Relaxed structures from a DFT study of one Na atom on free-standing pristine monolayer 1H-TaS2

They can include metastable forms and reference structures, such as a clean host or a free molecule. Learned potentials proposed many of the starting structures, and made any amorphous part.

A slab (NaS32Ta16), relaxed in rev-vdW-DF2:
49
Lattice="13.3021 0 0 -6.6511 11.52 0 0 0 17" pbc="T T F"
S 1.661 0.958 5.976
S 4.989 0.96 5.992
S 8.305 0.95 5.956
S 11.622 0.968 6.003
S 6.638 3.844 5.964
S 9.978 3.848 5.958
S -0.016 3.857 5.957
S 3.324 3.851 5.966
S -1.665 6.714 5.958
S 1.653 6.724 5.99
S 4.975 6.711 5.965
S 8.312 6.715 5.993
S -3.328 9.598 5.963
S 0.002 9.6 5.959
S 3.301 9.601 5.957
S 6.65 9.597 5.978
Ta 3.323 1.941 7.528
Ta 6.686 1.934 7.535
Ta 0.017 1.953 7.51
Ta 9.915 1.951 7.53
Ta -1.676 4.807 7.533
Ta 1.657 4.777 7.532
Ta 4.994 4.795 7.536
Ta 8.314 4.758 7.535
Ta -3.297 7.681 7.534
Ta -0.033 7.696 7.535
Ta 3.342 7.691 7.532
Ta 6.627 7.665 7.529
Ta -4.974 10.549 7.514
Ta -1.653 10.53 7.534
Ta 4.964 10.525 7.511
Ta 1.649 10.565 7.532
S 1.665 0.962 9.093
S 4.987 0.962 9.079
S 8.307 0.952 9.115
S 11.621 0.968 9.066
S -0.014 3.843 9.103
S 3.323 3.849 9.104
S 6.638 3.843 9.11
S 9.978 3.845 9.113
S -1.667 6.712 9.114
S 1.656 6.722 9.08
S 4.976 6.712 9.106
S 8.309 6.716 9.079
S -3.337 9.604 9.102
S 0.002 9.602 9.112
S 3.312 9.606 9.104
S 6.648 9.592 9.093
Na 13.264 0.025 11.044

A slab (NaS32Ta16), relaxed in rev-vdW-DF2:
49
Lattice="13.3021 0 0 -6.6511 11.52 0 0 0 17" pbc="T T F"
S 3.331 3.841 5.948
S 9.973 3.839 5.945
S 0.002 9.596 5.943
S 6.65 9.589 5.949
S 1.676 0.945 5.975
S 8.312 0.947 5.963
S 11.619 0.948 5.989
S 4.987 0.952 5.981
S 6.645 3.845 5.984
S -0.007 3.857 5.982
S -1.658 6.717 5.964
S 1.655 6.722 5.979
S 4.991 6.71 5.977
S 8.303 6.712 5.991
S -3.325 9.597 5.975
S 3.313 9.599 5.972
Ta 0.008 1.916 7.489
Ta 3.334 1.947 7.522
Ta 6.67 1.916 7.533
Ta 9.94 1.949 7.523
Ta -1.705 4.803 7.523
Ta 1.7 4.791 7.522
Ta 4.968 4.79 7.54
Ta 8.34 4.771 7.54
Ta -3.313 7.667 7.533
Ta -0.013 7.706 7.531
Ta 3.338 7.676 7.534
Ta 6.638 7.697 7.54
Ta -5.007 10.528 7.522
Ta -1.633 10.532 7.53
Ta 1.637 10.549 7.531
Ta 5.003 10.514 7.522
S 1.67 0.949 9.082
S 4.981 0.956 9.082
S 8.318 0.95 9.101
S 11.626 0.952 9.07
S -0.005 3.849 9.076
S 3.322 3.835 9.119
S 6.645 3.842 9.096
S 9.982 3.833 9.124
S -1.658 6.71 9.1
S 1.655 6.715 9.085
S 4.988 6.712 9.104
S 8.306 6.714 9.089
S -3.331 9.601 9.088
S 0.001 9.596 9.122
S 3.319 9.603 9.092
S 6.65 9.6 9.118
Na -0.017 1.921 11.057

A slab (NaS32Ta16), relaxed in rev-vdW-DF2:
49
Lattice="13.3021 0 0 -6.6511 11.52 0 0 0 17" pbc="T T F"
S 0.009 3.842 5.948
S 6.649 3.841 5.944
S -3.322 9.597 5.942
S 3.328 9.591 5.948
S 11.658 0.95 5.974
S 1.666 0.955 5.976
S 4.99 0.952 5.963
S 8.295 0.952 5.984
S 3.326 3.847 5.987
S 9.974 3.86 5.984
S -1.668 6.726 5.974
S 1.672 6.715 5.976
S 4.982 6.716 5.986
S 8.322 6.722 5.963
S -0.008 9.602 5.974
S 6.656 9.6 5.976
Ta 0.017 1.946 7.522
Ta 3.342 1.914 7.533
Ta 9.987 1.914 7.487
Ta 6.622 1.951 7.522
Ta -1.618 4.799 7.521
Ta 1.645 4.793 7.539
Ta 5.021 4.781 7.54
Ta 8.272 4.81 7.522
Ta -3.333 7.707 7.529
Ta 0.013 7.672 7.532
Ta 3.323 7.699 7.539
Ta 6.663 7.668 7.533
Ta -4.955 10.541 7.53
Ta 1.686 10.522 7.521
Ta 4.973 10.532 7.521
Ta -1.69 10.553 7.53
S 1.659 0.958 9.086
S 4.997 0.955 9.099
S 8.304 0.955 9.071
S 11.651 0.953 9.081
S -0.001 3.837 9.117
S 3.326 3.844 9.093
S 6.66 3.835 9.122
S 9.976 3.851 9.071
S -1.668 6.719 9.087
S 1.668 6.717 9.101
S 4.985 6.718 9.093
S 8.323 6.715 9.099
S -3.322 9.597 9.121
S -0.002 9.605 9.086
S 3.328 9.602 9.117
S 6.65 9.604 9.086
Na 9.961 1.929 11.058

A slab (NaS32Ta16), relaxed in rev-vdW-DF2:
49
Lattice="13.3021 0 0 -6.6511 11.52 0 0 0 17" pbc="T T F"
S -0.035 3.827 5.947
S 6.624 3.828 5.949
S -3.357 9.577 5.949
S 3.295 9.582 5.943
S 1.612 0.935 5.992
S 4.967 0.93 5.97
S 8.28 0.94 5.982
S 11.601 0.932 5.954
S 3.283 3.841 5.976
S 9.934 3.831 5.976
S -1.705 6.7 5.992
S 1.633 6.701 5.958
S 4.949 6.707 5.98
S 8.281 6.695 5.967
S -0.035 9.583 5.968
S 6.603 9.583 5.961
Ta -0.08 1.931 7.52
Ta 3.309 1.907 7.489
Ta 6.619 1.931 7.52
Ta 9.97 1.908 7.529
Ta -1.679 4.751 7.536
Ta 1.594 4.793 7.521
Ta 4.985 4.771 7.52
Ta 8.265 4.779 7.537
Ta -3.382 7.679 7.534
Ta -0.014 7.659 7.529
Ta 3.273 7.688 7.527
Ta 6.638 7.667 7.529
Ta -5.016 10.493 7.518
Ta -1.709 10.518 7.519
Ta 1.653 10.515 7.526
Ta 4.937 10.538 7.526
S 1.617 0.937 9.062
S 4.962 0.933 9.084
S 8.276 0.942 9.074
S 11.607 0.934 9.101
S -0.027 3.82 9.115
S 3.285 3.835 9.08
S 6.616 3.823 9.114
S 9.935 3.827 9.096
S -1.703 6.701 9.08
S 1.633 6.696 9.1
S 4.949 6.702 9.077
S 8.278 6.697 9.104
S -3.359 9.587 9.11
S -0.04 9.586 9.088
S 3.296 9.584 9.113
S 6.608 9.587 9.093
Na 3.267 1.896 11.057

A slab (NaS32Ta16), relaxed in rev-vdW-DF2:
49
Lattice="13.3021 0 0 -6.6511 11.52 0 0 0 17" pbc="T T F"
S 1.668 0.968 5.949
S 8.308 0.966 5.946
S -1.662 6.722 5.944
S 4.986 6.715 5.949
S 4.984 0.974 5.99
S 11.634 0.985 5.989
S 3.33 3.843 5.974
S 6.638 3.844 5.983
S -0.01 3.853 5.972
S 9.982 3.85 5.962
S 1.652 6.728 5.979
S 8.315 6.726 5.981
S -3.329 9.604 5.973
S 0 9.601 5.962
S 3.303 9.6 5.982
S 6.666 9.597 5.974
Ta 0.042 1.931 7.522
Ta 3.299 1.925 7.539
Ta 6.681 1.913 7.539
Ta 9.929 1.939 7.522
Ta -1.67 4.829 7.53
Ta 1.67 4.793 7.533
Ta 4.979 4.822 7.539
Ta 8.321 4.785 7.532
Ta -3.292 7.673 7.529
Ta -0.032 7.684 7.53
Ta 3.348 7.655 7.522
Ta 6.626 7.663 7.521
Ta -4.977 10.593 7.522
Ta -1.651 10.556 7.533
Ta 1.633 10.595 7.523
Ta 4.993 10.555 7.489
S 1.658 0.963 9.118
S 4.984 0.971 9.089
S 8.317 0.961 9.122
S 11.635 0.977 9.069
S -0.01 3.846 9.091
S 3.327 3.845 9.105
S 6.641 3.846 9.095
S 9.982 3.844 9.1
S -1.663 6.723 9.119
S 1.658 6.731 9.083
S 4.986 6.726 9.118
S 8.31 6.729 9.079
S -3.335 9.607 9.088
S 0.005 9.603 9.1
S 3.31 9.602 9.076
S 6.661 9.6 9.084
Na 4.977 10.571 11.056
